Relaxed structures: Cmcm Ta3N5(001) on F-43m LuNiSb(110)

4 cells of Ta3N5(001) on 3 of LuNiSb(110), with [100] along [1-1-2]; the film is strained by +4.8% and −2.0% in the plane and −0.8% along its normal. The learned potential PET-MAD placed the film on the substrate, for up to three pairs of terminations. DFT then relaxed up to 6 Å on each side of the interface, with the rest of the substrate held and the rest of the film rigid, and the same atoms of each slab alone.

The interface (33 Lu, 100 N, 33 Ni, 33 Sb and 60 Ta atoms), relaxed in r2SCAN+rVV10:
259
Lattice="4.3831 6.1986 0 -8.7661 6.1986 0 0 0 61.44" pbc="T T F"
Sb -4.384 3.116 6.546
Sb -0.001 3.116 6.546
Sb -4.384 9.315 6.546
Lu 0 0.015 6.633
Lu -4.383 6.213 6.633
Lu 0 6.213 6.633
Ni -2.191 4.602 6.782
Ni 2.192 4.602 6.782
Ni -2.191 10.8 6.782
Ni 0 1.529 8.836
Lu -2.192 3.095 8.812
Sb -6.575 6.21 8.822
Sb -2.192 6.21 8.822
Sb 2.191 6.21 8.822
Ni -4.383 7.728 8.836
Ni 0 7.728 8.836
Lu -6.575 9.293 8.812
Lu -2.192 9.293 8.812
Sb 0 3.094 11.02
Ni -6.575 4.648 11.015
Ni -2.192 4.648 11.015
Ni 2.191 4.648 11.015
Lu -4.383 6.194 11.022
Lu 0 6.194 11.022
Sb -4.383 9.293 11.02
Sb 0 9.293 11.02
Lu -4.383 12.393 11.022
Ni 0 1.55 13.206
Lu -2.192 3.099 13.206
Lu 2.192 3.099 13.206
Sb -6.575 6.199 13.206
Sb -2.192 6.199 13.206
Sb 2.192 6.199 13.206
Ni -4.383 7.748 13.206
Ni 0 7.748 13.206
Lu -2.191 9.298 13.206
Lu 0 0 15.398
Sb -4.383 3.099 15.398
Sb 0 3.099 15.398
Ni -6.575 4.649 15.398
Ni -2.192 4.649 15.398
Ni 2.192 4.649 15.398
Lu -4.383 6.199 15.398
Lu 0 6.199 15.398
Sb -4.383 9.298 15.398
Ni 0 1.55 17.589
Lu -2.192 3.099 17.589
Lu 2.192 3.099 17.589
Sb -6.575 6.199 17.589
Sb -2.192 6.199 17.589
Sb 2.192 6.199 17.589
Ni -4.383 7.748 17.589
Ni 0 7.748 17.589
Lu -2.191 9.298 17.589
Lu 0 0 19.78
Sb -4.383 3.099 19.78
Sb 0 3.099 19.78
Ni -6.575 4.649 19.78
Ni -2.192 4.649 19.78
Ni 2.192 4.649 19.78
Lu -4.383 6.199 19.78
Lu 0 6.199 19.78
Sb -4.383 9.298 19.78
Ni 0 1.55 21.972
Lu -2.192 3.099 21.972
Lu 2.192 3.099 21.972
Sb -6.575 6.199 21.972
Sb -2.192 6.199 21.972
Sb 2.192 6.199 21.972
Ni -4.383 7.748 21.972
Ni 0 7.748 21.972
Lu -2.191 9.298 21.972
Sb -0.012 3.093 24.14
Ni -6.583 4.665 24.137
Ni -2.189 4.667 24.149
Sb -4.354 9.302 24.125
Sb -0.029 9.287 24.142
Ni 2.188 4.661 24.155
Lu -4.382 6.192 24.155
Lu 0.014 6.195 24.19
Lu 4.351 6.201 24.187
Ni -4.349 7.759 26.238
Lu -6.526 9.335 26.248
Lu -2.245 3.13 26.271
Sb -6.628 6.285 26.325
Ni -0.033 7.723 26.333
Ni -0.03 1.533 26.354
Sb -2.171 6.233 26.4
Lu -2.18 9.397 26.389
Sb 2.16 6.262 26.558
Sb 0.069 3.315 28.153
Sb -4.258 3.106 28.415
Lu -4.47 6.073 28.418
Sb -4.511 9.27 28.371
Ni -2.128 4.56 28.664
Ni 1.98 5.02 28.878
Lu -0.421 6.45 29.035
Lu 0.093 0.275 29.095
Ni -2.207 9.81 29.16
N -0.974 1.496 30.727
N 1.319 4.599 30.691
N -4.378 6.186 30.653
Ta -0.368 3.438 30.807
N -1.829 4.702 30.828
Ta -3.704 8.132 30.846
N -7.486 6.147 30.957
Ta 1.865 6.508 31.036
N -2.065 9.292 30.979
Ta -5.908 5.034 31.098
N 0.15 7.369 31.075
N -5.15 9.127 31.326
Ta -2.975 5.293 32.358
Ta -0.919 8.386 32.426
Ta 0.248 0.701 32.471
N 0.637 2.708 32.508
Ta 2.384 3.779 32.501
N -2.642 7.268 32.514
N -4.681 4.195 32.582
N 2.916 5.757 32.595
N -1.82 4.436 33.791
N -7.259 5.987 33.794
N 0.417 7.577 33.855
N -5.144 9.082 33.899
N -0.778 1.401 34.33
N 1.362 4.521 34.346
N -1.897 9.13 34.305
N -4.082 6.051 34.351
Ta -0.269 3.355 34.472
Ta -5.703 4.881 34.485
Ta 1.922 6.466 34.499
Ta -3.566 7.985 34.478
Ta -2.568 4.972 35.672
Ta -8.047 6.522 35.672
Ta -0.376 8.071 35.672
Ta -5.855 9.621 35.672
N 1.248 2.276 35.813
N -4.231 3.825 35.813
N 3.44 5.375 35.813
N -2.039 6.925 35.813
N -1.007 3.889 36.276
N -6.486 5.438 36.276
N 1.184 6.988 36.276
N -4.294 8.538 36.276
N -0.215 0.986 37.617
Ta 0.278 2.954 37.616
N 1.977 4.085 37.617
Ta -5.201 4.504 37.616
N -3.502 5.635 37.617
Ta 2.47 6.053 37.616
Ta -3.009 7.603 37.616
N -1.31 8.734 37.617
N -1.004 3.891 38.954
N -6.483 5.441 38.954
N 1.187 6.99 38.954
N -4.292 8.54 38.954
N 1.25 2.276 39.418
N -4.229 3.826 39.418
N 3.441 5.375 39.418
N -2.037 6.925 39.418
Ta -2.565 4.974 39.557
Ta -8.043 6.524 39.557
Ta -0.373 8.073 39.557
Ta -5.852 9.623 39.557
Ta -0.284 3.358 40.771
Ta -5.763 4.907 40.771
Ta 1.908 6.457 40.771
Ta -3.571 8.007 40.771
N -0.814 1.413 40.913
N 1.378 4.512 40.913
N -4.101 6.062 40.913
N -1.91 9.161 40.913
N -1.838 4.449 41.371
N -7.317 5.999 41.371
N 0.354 7.549 41.371
N -5.125 9.098 41.371
Ta 0.165 0.737 42.71
N 0.66 2.701 42.711
Ta 2.356 3.836 42.71
N -4.819 4.25 42.711
Ta -3.122 5.386 42.71
N 2.851 5.8 42.711
N -2.628 7.349 42.711
Ta -0.931 8.485 42.71
N -1.842 4.441 44.05
N -7.321 5.991 44.05
N 0.349 7.54 44.05
N -5.13 9.09 44.05
N -0.813 1.414 44.511
N 1.378 4.514 44.511
N -4.1 6.063 44.511
N -1.909 9.163 44.511
Ta -0.281 3.361 44.652
Ta -5.76 4.911 44.652
Ta 1.911 6.46 44.652
Ta -3.568 8.01 44.652
Ta -2.568 4.972 45.862
Ta -8.047 6.522 45.862
Ta -0.376 8.071 45.862
Ta -5.855 9.621 45.862
N 1.248 2.276 46.004
N -4.231 3.825 46.004
N 3.44 5.375 46.004
N -2.039 6.925 46.004
N -1.007 3.889 46.467
N -6.486 5.438 46.467
N 1.184 6.988 46.467
N -4.294 8.538 46.467
N -0.215 0.986 47.807
Ta 0.278 2.954 47.806
N 1.977 4.085 47.807
Ta -5.201 4.504 47.806
N -3.502 5.635 47.807
Ta 2.47 6.053 47.806
Ta -3.009 7.603 47.806
N -1.31 8.734 47.807
N -1.004 3.891 49.144
N -6.483 5.441 49.144
N 1.187 6.99 49.144
N -4.292 8.54 49.144
N 1.25 2.276 49.608
N -4.229 3.826 49.608
N 3.441 5.375 49.608
N -2.037 6.925 49.608
Ta -2.565 4.974 49.747
Ta -8.043 6.524 49.747
Ta -0.373 8.073 49.747
Ta -5.852 9.623 49.747
Ta -0.262 3.349 50.935
Ta -5.74 4.899 50.935
Ta 1.93 6.449 50.935
Ta -3.549 7.998 50.935
N -0.8 1.404 51.159
N 1.392 4.503 51.159
N -4.087 6.053 51.159
N -1.895 9.152 51.159
N -1.81 4.443 51.525
N -7.289 5.992 51.525
N 0.382 7.542 51.525
N -5.097 9.092 51.525
N 0.786 2.608 52.949
N -4.693 4.158 52.949
N 2.978 5.707 52.949
N -2.501 7.257 52.949
Ta 0.345 0.593 53.074
Ta 2.536 3.692 53.074
Ta -2.943 5.242 53.074
Ta -0.751 8.341 53.074
N -1.618 4.303 54.123
N -7.097 5.853 54.123
N 0.573 7.402 54.123
N -4.906 8.952 54.123
Ta -0.148 3.265 54.557
Ta -5.627 4.815 54.557
Ta 2.044 6.364 54.557
Ta -3.435 7.914 54.557
N -0.728 1.351 54.876
N 1.464 4.45 54.876
N -4.015 6 54.876
N -1.823 9.099 54.876

The strained slab of Cmcm Ta3N5(001) alone (100 N and 60 Ta atoms), relaxed in r2SCAN+rVV10:
160
Lattice="4.3831 6.1986 0 -8.7661 6.1986 0 0 0 38.4" pbc="T T F"
N -0.818 1.475 7.028
N 1.373 4.575 7.028
N -4.105 6.124 7.028
N -1.914 9.224 7.028
Ta -0.2 3.363 7.338
Ta -5.678 4.912 7.338
Ta 1.992 6.462 7.338
Ta -3.487 8.012 7.338
N -1.69 4.418 7.741
N -7.169 5.967 7.741
N 0.501 7.517 7.741
N -4.978 9.067 7.741
Ta 0.322 0.669 8.851
N 0.734 2.703 8.937
Ta 2.513 3.768 8.851
N -4.745 4.252 8.937
Ta -2.966 5.318 8.851
N 2.925 5.802 8.937
N -2.554 7.352 8.937
Ta -0.774 8.417 8.851
N -1.865 4.535 10.384
N -7.344 6.084 10.384
N 0.326 7.634 10.384
N -5.153 9.184 10.384
N -0.847 1.496 10.756
N 1.345 4.596 10.756
N -4.134 6.145 10.756
N -1.942 9.244 10.756
Ta -0.3 3.437 10.98
Ta -5.779 4.986 10.98
Ta 1.891 6.536 10.98
Ta -3.588 8.085 10.98
Ta -2.618 5.068 12.161
Ta -8.097 6.617 12.161
Ta -0.426 8.167 12.161
Ta -5.905 9.717 12.161
N 1.199 2.371 12.303
N -4.28 3.921 12.303
N 3.39 5.471 12.303
N -2.089 7.02 12.303
N -1.057 3.984 12.766
N -6.535 5.534 12.766
N 1.135 7.084 12.766
N -4.344 8.633 12.766
N -0.264 1.082 14.107
Ta 0.229 3.05 14.106
N 1.927 4.181 14.107
Ta -5.25 4.599 14.106
N -3.552 5.731 14.107
Ta 2.42 6.149 14.106
Ta -3.059 7.699 14.106
N -1.36 8.83 14.107
N -1.054 3.987 15.444
N -6.533 5.536 15.444
N 1.138 7.086 15.444
N -4.341 8.636 15.444
N 1.2 2.372 15.908
N -4.278 3.921 15.908
N 3.392 5.471 15.908
N -2.087 7.021 15.908
Ta -2.614 5.07 16.046
Ta -8.093 6.62 16.046
Ta -0.423 8.169 16.046
Ta -5.901 9.719 16.046
Ta -0.333 3.453 17.261
Ta -5.812 5.003 17.261
Ta 1.858 6.553 17.261
Ta -3.621 8.102 17.261
N -0.864 1.509 17.403
N 1.328 4.608 17.403
N -4.151 6.158 17.403
N -1.959 9.257 17.403
N -1.887 4.545 17.86
N -7.366 6.095 17.86
N 0.304 7.644 17.86
N -5.175 9.194 17.86
Ta 0.115 0.833 19.2
N 0.61 2.796 19.201
Ta 2.307 3.932 19.2
N -4.869 4.346 19.201
Ta -3.172 5.481 19.2
N 2.802 5.896 19.201
N -2.677 7.445 19.201
Ta -0.981 8.581 19.2
N -1.892 4.537 20.54
N -7.371 6.087 20.54
N 0.299 7.636 20.54
N -5.179 9.186 20.54
N -0.863 1.51 21
N 1.329 4.609 21
N -4.15 6.159 21
N -1.958 9.258 21
Ta -0.331 3.457 21.141
Ta -5.809 5.006 21.141
Ta 1.861 6.556 21.141
Ta -3.618 8.106 21.141
Ta -2.618 5.068 22.351
Ta -8.097 6.617 22.351
Ta -0.426 8.167 22.351
Ta -5.905 9.717 22.351
N 1.199 2.371 22.493
N -4.28 3.921 22.493
N 3.39 5.471 22.493
N -2.089 7.02 22.493
N -1.057 3.984 22.956
N -6.535 5.534 22.956
N 1.135 7.084 22.956
N -4.344 8.633 22.956
N -0.264 1.082 24.297
Ta 0.229 3.05 24.296
N 1.927 4.181 24.297
Ta -5.25 4.599 24.296
N -3.552 5.731 24.297
Ta 2.42 6.149 24.296
Ta -3.059 7.699 24.296
N -1.36 8.83 24.297
N -1.054 3.987 25.634
N -6.533 5.536 25.634
N 1.138 7.086 25.634
N -4.341 8.636 25.634
N 1.2 2.372 26.098
N -4.278 3.921 26.098
N 3.392 5.471 26.098
N -2.087 7.021 26.098
Ta -2.614 5.07 26.236
Ta -8.093 6.62 26.236
Ta -0.423 8.169 26.236
Ta -5.901 9.719 26.236
Ta -0.311 3.445 27.424
Ta -5.79 4.995 27.424
Ta 1.88 6.544 27.424
Ta -3.599 8.094 27.424
N -0.849 1.5 27.649
N 1.342 4.599 27.649
N -4.136 6.149 27.649
N -1.945 9.248 27.649
N -1.859 4.538 28.015
N -7.338 6.088 28.015
N 0.332 7.638 28.015
N -5.147 9.187 28.015
N 0.736 2.704 29.438
N -4.742 4.253 29.438
N 2.928 5.803 29.438
N -2.551 7.353 29.438
Ta 0.295 0.688 29.563
Ta 2.487 3.788 29.563
Ta -2.992 5.337 29.563
Ta -0.801 8.437 29.563
N -1.668 4.399 30.613
N -7.147 5.948 30.613
N 0.523 7.498 30.613
N -4.955 9.048 30.613
Ta -0.197 3.361 31.047
Ta -5.676 4.911 31.047
Ta 1.994 6.46 31.047
Ta -3.485 8.01 31.047
N -0.777 1.446 31.365
N 1.414 4.546 31.365
N -4.065 6.096 31.365
N -1.873 9.195 31.365
